Relaxed structures from a DFT study of these cases:
- the reaction MoO2Cl2 → MoO2Cl* + Cl* at a full inhibitor layer of bis(dimethylamino)dimethylsilane (bound by SiMe2(NMe2)2 → SiC6H17N2* + ½ H2; 2.0 per nm²), less one molecule per cell, on bare Mo(110)
- the reaction MoO2Cl2 → MoO2Cl* + Cl* at a full inhibitor layer of bis(dimethylamino)dimethylsilane (bound by SiMe2(NMe2)2 → SiC6H17N2* + ½ H2; 2.0 per nm²) on bare Mo(110)
- MoO2Cl2 adsorbed on a full inhibitor layer of bis(dimethylamino)dimethylsilane (bound by SiMe2(NMe2)2 → SiC6H17N2* + ½ H2; 2.0 per nm²) on bare Mo(110)

They can include metastable forms and reference structures, such as a clean host or a free molecule. Learned potentials proposed many of the starting structures, and made any amorphous part.

A slab (C12Cl2H34Mo89N4O2Si2), relaxed in r2SCAN+rVV10 with the first 44 atoms held:
145
Lattice="12.9631 0 0 -6.1003 11.8623 0 0 0 25" pbc="T T F"
Mo 6.482 0 6
Mo 9.15 0.539 6
Mo 11.819 1.078 6
Mo 1.525 1.618 6
Mo 4.194 2.157 6
Mo 6.863 2.696 6
Mo 9.532 3.235 6
Mo -0.762 3.774 6
Mo 1.906 4.314 6
Mo 4.575 4.853 6
Mo 7.244 5.392 6
Mo -3.05 5.931 6
Mo -0.381 6.47 6
Mo 2.288 7.01 6
Mo 4.957 7.549 6
Mo 7.625 8.088 6
Mo -2.669 8.627 6
Mo 0 9.166 6
Mo 2.669 9.706 6
Mo 5.338 10.245 6
Mo -4.957 10.784 6
Mo -2.288 11.323 6
Mo 0 0 8.223
Mo 2.669 0.539 8.223
Mo 5.338 1.078 8.223
Mo 8.007 1.618 8.223
Mo 10.676 2.157 8.223
Mo 0.381 2.696 8.223
Mo 3.05 3.235 8.223
Mo 5.719 3.774 8.223
Mo 8.388 4.314 8.223
Mo -1.906 4.853 8.223
Mo 0.763 5.392 8.223
Mo 3.431 5.931 8.223
Mo 6.1 6.47 8.223
Mo 8.769 7.01 8.223
Mo -1.525 7.549 8.223
Mo 1.144 8.088 8.223
Mo 3.813 8.627 8.223
Mo 6.482 9.166 8.223
Mo -3.813 9.706 8.223
Mo -1.144 10.245 8.223
Mo 1.525 10.784 8.223
Mo 4.194 11.323 8.223
Mo 1.898 4.32 10.444
Mo -0.383 6.463 10.447
Mo 2.252 7.038 10.402
Mo 5.351 10.235 10.435
Mo -4.979 10.784 10.428
Mo 6.479 0.002 10.458
Mo 9.155 0.551 10.48
Mo 11.811 1.079 10.467
Mo 1.526 1.618 10.458
Mo 4.219 2.15 10.455
Mo 6.865 2.694 10.451
Mo 9.52 3.234 10.485
Mo -0.776 3.755 10.477
Mo 4.583 4.843 10.458
Mo 7.266 5.418 10.486
Mo -3.029 5.939 10.465
Mo 4.947 7.561 10.452
Mo 7.628 8.087 10.474
Mo -2.678 8.615 10.483
Mo -0.013 9.175 10.466
Mo 2.67 9.723 10.453
Mo -2.29 11.312 10.463
Mo 2.607 0.469 12.538
Mo 1.165 8.075 12.548
Mo 5.263 1.129 12.632
Mo 7.979 1.636 12.638
Mo 0.361 2.65 12.617
Mo 5.741 3.845 12.605
Mo 8.453 4.34 12.583
Mo -1.913 4.824 12.587
Mo 0.82 5.345 12.575
Mo 3.419 5.991 12.556
Mo -1.471 7.491 12.649
Mo 3.806 8.643 12.578
Mo 6.483 9.153 12.569
Mo -3.763 9.679 12.643
Mo -1.153 10.334 12.634
Mo 1.521 10.744 12.625
Mo 4.152 11.321 12.609
Mo 6.849 11.836 12.579
Mo 3.003 3.164 12.671
Mo 6.136 6.485 12.718
Mo 10.725 2.098 12.766
Mo 8.769 7.057 12.758
O 4.584 2.814 14.012
O 6.056 5.163 14.289
Mo 4.124 4.799 14.527
C -2.662 10.018 14.607
C 3.114 10.891 14.576
H -1.569 10.297 14.705
H 2.012 10.65 14.68
Cl 1.531 3.729 14.758
H -2.047 5.462 14.936
H 8.632 3.567 14.997
N -1.313 7.448 15.028
H 5.739 11.503 14.988
H -0.052 1.061 15.102
N 7.894 1.59 15.085
H 0.801 7.554 15.107
H 7.664 9.388 15.067
H 3.572 10.043 15.108
N 10.843 1.528 15.158
N 8.696 7.515 15.177
H 6.62 7.956 15.245
H -3.147 10.84 15.152
H 5.8 1.494 15.349
H -0.316 5.621 15.313
H -0.011 9.115 15.35
H 6.925 3.429 15.421
H 0.5 11.782 15.419
Si 9.332 0.615 15.516
C 11.977 0.617 15.472
C -1.304 6.048 15.492
Si -2.745 8.416 15.518
C 7.907 2.983 15.572
C -0.067 8.051 15.572
C 7.567 8.412 15.558
C 6.69 0.968 15.701
H -0.886 3.123 15.743
H 9.204 5.523 15.712
H 10.359 3.508 15.761
H 7.486 5.902 15.772
C 11.086 2.736 15.981
C 8.484 6.286 15.983
Cl 3.665 6.285 16.296
H 12.076 0.467 16.555
H 8.16 3.045 16.642
H -1.525 5.967 16.567
H 7.53 8.555 16.646
H 0.007 7.889 16.655
H 6.729 1.056 16.794
H 11.053 2.498 17.053
H 8.565 6.501 17.056
C 9.297 0.339 17.375
C -2.639 8.646 17.38
H -1.796 9.3 17.617
H 2.395 11.505 17.629
H 4.127 11.744 17.718
H -3.535 9.133 17.769
H -2.501 7.716 17.937
H 9.142 1.251 17.959

A slab (C12Cl2H34Mo89N4O2Si2), relaxed in r2SCAN+rVV10 with the first 44 atoms held:
145
Lattice="12.9631 0 0 -6.1003 11.8623 0 0 0 25" pbc="T T F"
Mo 6.482 0 6
Mo 9.15 0.539 6
Mo 11.819 1.078 6
Mo 1.525 1.618 6
Mo 4.194 2.157 6
Mo 6.863 2.696 6
Mo 9.532 3.235 6
Mo -0.762 3.774 6
Mo 1.906 4.314 6
Mo 4.575 4.853 6
Mo 7.244 5.392 6
Mo -3.05 5.931 6
Mo -0.381 6.47 6
Mo 2.288 7.01 6
Mo 4.957 7.549 6
Mo 7.625 8.088 6
Mo -2.669 8.627 6
Mo 0 9.166 6
Mo 2.669 9.706 6
Mo 5.338 10.245 6
Mo -4.957 10.784 6
Mo -2.288 11.323 6
Mo 0 0 8.223
Mo 2.669 0.539 8.223
Mo 5.338 1.078 8.223
Mo 8.007 1.618 8.223
Mo 10.676 2.157 8.223
Mo 0.381 2.696 8.223
Mo 3.05 3.235 8.223
Mo 5.719 3.774 8.223
Mo 8.388 4.314 8.223
Mo -1.906 4.853 8.223
Mo 0.763 5.392 8.223
Mo 3.431 5.931 8.223
Mo 6.1 6.47 8.223
Mo 8.769 7.01 8.223
Mo -1.525 7.549 8.223
Mo 1.144 8.088 8.223
Mo 3.813 8.627 8.223
Mo 6.482 9.166 8.223
Mo -3.813 9.706 8.223
Mo -1.144 10.245 8.223
Mo 1.525 10.784 8.223
Mo 4.194 11.323 8.223
Mo 4.22 2.156 10.448
Mo 6.878 2.693 10.427
Mo -0.386 6.463 10.438
Mo 2.273 7.026 10.431
Mo 5.355 10.23 10.44
Mo -4.974 10.79 10.435
Mo 6.486 0.008 10.462
Mo 9.167 0.545 10.48
Mo 11.817 1.077 10.47
Mo 1.537 1.616 10.462
Mo 9.523 3.228 10.485
Mo -0.778 3.752 10.478
Mo 1.906 4.313 10.451
Mo 4.573 4.848 10.474
Mo 7.253 5.404 10.49
Mo -3.039 5.937 10.469
Mo 4.951 7.551 10.465
Mo 7.624 8.088 10.465
Mo -2.681 8.617 10.48
Mo -0.005 9.161 10.464
Mo 2.676 9.724 10.454
Mo -2.289 11.314 10.462
Mo 1.117 8.109 12.536
Mo 2.684 0.548 12.562
Mo 5.324 1.096 12.588
Mo 7.977 1.644 12.647
Mo 0.37 2.653 12.622
Mo 5.684 3.781 12.625
Mo 8.463 4.301 12.581
Mo -1.93 4.83 12.584
Mo 0.782 5.36 12.558
Mo 3.337 6.055 12.563
Mo -1.501 7.51 12.647
Mo 3.826 8.654 12.579
Mo 6.492 9.16 12.569
Mo -3.766 9.692 12.621
Mo -1.165 10.307 12.634
Mo 1.528 10.732 12.62
Mo 4.157 11.321 12.62
Mo -6.08 11.85 12.57
Mo 3.07 3.235 12.696
Mo 6.155 6.456 12.664
Mo 8.723 7.052 12.745
Mo 10.741 2.092 12.759
O 5.894 5.095 14.251
C -2.702 10.047 14.602
C 3.108 10.894 14.582
Cl 1.434 3.805 14.71
H -1.606 10.303 14.712
H 2.006 10.643 14.677
Mo 4.166 4.321 14.816
H -2.168 5.491 14.937
N 7.886 1.602 15.044
H 8.622 3.584 14.977
N -1.401 7.46 15.036
H 7.619 9.442 14.987
H 5.727 11.502 15.009
H -0.066 1.058 15.134
Cl 3.43 6.659 15.08
H 0.706 7.542 15.128
H 6.547 8.025 15.142
H 3.57 10.055 15.122
H -3.177 10.881 15.138
H 5.773 1.475 15.161
N 10.83 1.527 15.165
N 8.615 7.555 15.155
H -0.436 5.616 15.316
H 6.91 3.428 15.409
H -0.083 9.111 15.366
H 0.507 11.782 15.378
Si 9.31 0.624 15.511
C 11.959 0.616 15.494
C 7.895 2.991 15.546
C -1.415 6.061 15.498
Si -2.823 8.446 15.511
C 7.49 8.471 15.484
C 6.651 0.984 15.6
C -0.155 8.048 15.589
H 10.347 3.514 15.746
H 7.379 5.947 15.709
H -0.9 3.119 15.76
H 9.096 5.572 15.752
C 11.066 2.74 15.984
O 4.341 3.12 16.016
C 8.363 6.339 15.968
H 12.046 0.469 16.58
H 8.15 3.041 16.615
H -1.638 5.98 16.573
H 7.415 8.632 16.569
H 6.591 1.145 16.683
H -0.094 7.888 16.674
H 8.386 6.572 17.041
H 11.014 2.509 17.057
C 9.236 0.366 17.371
C -2.742 8.67 17.375
H -1.9 9.318 17.63
H 2.298 11.571 17.614
H -3.642 9.165 17.75
H 4.04 11.735 17.734
H 9.109 1.287 17.945
H -2.624 7.737 17.931

A slab (C12Cl2H34Mo89N4O2Si2), relaxed in r2SCAN+rVV10 with the first 44 atoms held:
145
Lattice="12.9631 0 0 -6.1003 11.8623 0 0 0 25" pbc="T T F"
Mo 6.482 0 6
Mo 9.15 0.539 6
Mo 11.819 1.078 6
Mo 1.525 1.618 6
Mo 4.194 2.157 6
Mo 6.863 2.696 6
Mo 9.532 3.235 6
Mo -0.762 3.774 6
Mo 1.906 4.314 6
Mo 4.575 4.853 6
Mo 7.244 5.392 6
Mo -3.05 5.931 6
Mo -0.381 6.47 6
Mo 2.288 7.01 6
Mo 4.957 7.549 6
Mo 7.625 8.088 6
Mo -2.669 8.627 6
Mo 0 9.166 6
Mo 2.669 9.706 6
Mo 5.338 10.245 6
Mo -4.957 10.784 6
Mo -2.288 11.323 6
Mo 0 0 8.223
Mo 2.669 0.539 8.223
Mo 5.338 1.078 8.223
Mo 8.007 1.618 8.223
Mo 10.676 2.157 8.223
Mo 0.381 2.696 8.223
Mo 3.05 3.235 8.223
Mo 5.719 3.774 8.223
Mo 8.388 4.314 8.223
Mo -1.906 4.853 8.223
Mo 0.763 5.392 8.223
Mo 3.431 5.931 8.223
Mo 6.1 6.47 8.223
Mo 8.769 7.01 8.223
Mo -1.525 7.549 8.223
Mo 1.144 8.088 8.223
Mo 3.813 8.627 8.223
Mo 6.482 9.166 8.223
Mo -3.813 9.706 8.223
Mo -1.144 10.245 8.223
Mo 1.525 10.784 8.223
Mo 4.194 11.323 8.223
Mo 1.526 1.611 10.443
Mo 6.87 2.706 10.439
Mo -0.373 6.465 10.446
Mo 2.283 7.032 10.445
Mo 2.655 9.739 10.43
Mo -4.977 10.775 10.444
Mo 6.474 0.019 10.453
Mo 9.166 0.555 10.486
Mo 11.813 1.076 10.459
Mo 4.191 2.166 10.453
Mo 9.529 3.234 10.468
Mo -0.782 3.758 10.452
Mo 1.909 4.312 10.467
Mo 4.588 4.861 10.471
Mo 7.282 5.399 10.451
Mo -3.032 5.946 10.469
Mo 4.953 7.541 10.475
Mo 7.622 8.088 10.502
Mo -2.683 8.619 10.479
Mo 0.002 9.161 10.457
Mo 5.351 10.233 10.459
Mo -2.291 11.307 10.452
Mo 12.956 0.001 12.573
Mo 2.669 0.569 12.564
Mo 5.329 1.084 12.561
Mo 7.946 1.691 12.619
Mo 0.386 2.702 12.572
Mo 2.983 3.149 12.644
Mo 5.667 3.818 12.562
Mo 8.426 4.344 12.571
Mo -1.914 4.813 12.584
Mo 0.782 5.35 12.552
Mo -1.476 7.498 12.636
Mo 1.173 8.087 12.589
Mo 3.816 8.576 12.589
Mo -1.151 10.317 12.601
Mo 1.525 10.744 12.606
Mo 4.089 11.392 12.611
Mo 10.731 2.145 12.746
Mo 3.401 5.912 12.72
Mo 6.208 6.434 12.668
Mo 6.474 9.262 12.674
Mo -3.774 9.694 12.653
Mo 8.805 7.075 12.771
O 5.103 9 14.25
Cl 4.055 4.216 14.625
C -2.554 10.073 14.588
C 2.94 11.128 14.577
O 6.049 6.412 14.669
Mo 4.428 7.246 14.739
H -1.482 10.435 14.655
H 1.844 10.888 14.697
H 8.692 3.791 14.855
H 0.952 7.609 14.885
N 7.827 1.866 15.006
H -1.892 5.519 14.993
N -1.162 7.505 14.974
H 5.543 11.522 15.026
H -0.155 1.01 15.113
N 10.782 1.625 15.143
H 5.715 1.826 15.073
H 3.43 10.288 15.08
H -3.066 10.884 15.126
H 6.937 3.773 15.184
H -0.141 5.681 15.223
H 0.145 9.184 15.18
N 8.892 7.625 15.313
H 7.93 9.537 15.263
H 6.477 0.256 15.389
C 7.887 3.28 15.408
C 0.114 8.119 15.402
C 11.843 0.635 15.483
Si 9.206 0.834 15.507
C -1.114 6.118 15.474
Si -2.539 8.501 15.548
C 6.563 1.327 15.567
H 6.874 8.166 15.604
H -0.852 3.169 15.657
H 10.411 3.63 15.736
H 9.372 5.616 15.782
C 7.855 8.584 15.792
C 11.111 2.827 15.94
H 7.683 6.066 16.018
C 8.713 6.403 16.128
H 8.089 3.399 16.484
H 0.301 7.954 16.469
H 11.922 0.502 16.571
H 6.491 1.53 16.643
H -1.24 6.07 16.567
Cl 3.124 7.386 16.673
H 7.955 8.756 16.872
H 11.105 2.602 17.016
H 8.909 6.599 17.191
C 9.107 0.6 17.366
C -2.263 8.772 17.387
H -1.366 9.38 17.532
H 8.224 0.005 17.611
H 9.968 0.036 17.732
H -3.091 9.322 17.837
H 9.049 1.532 17.934
H -2.127 7.851 17.959
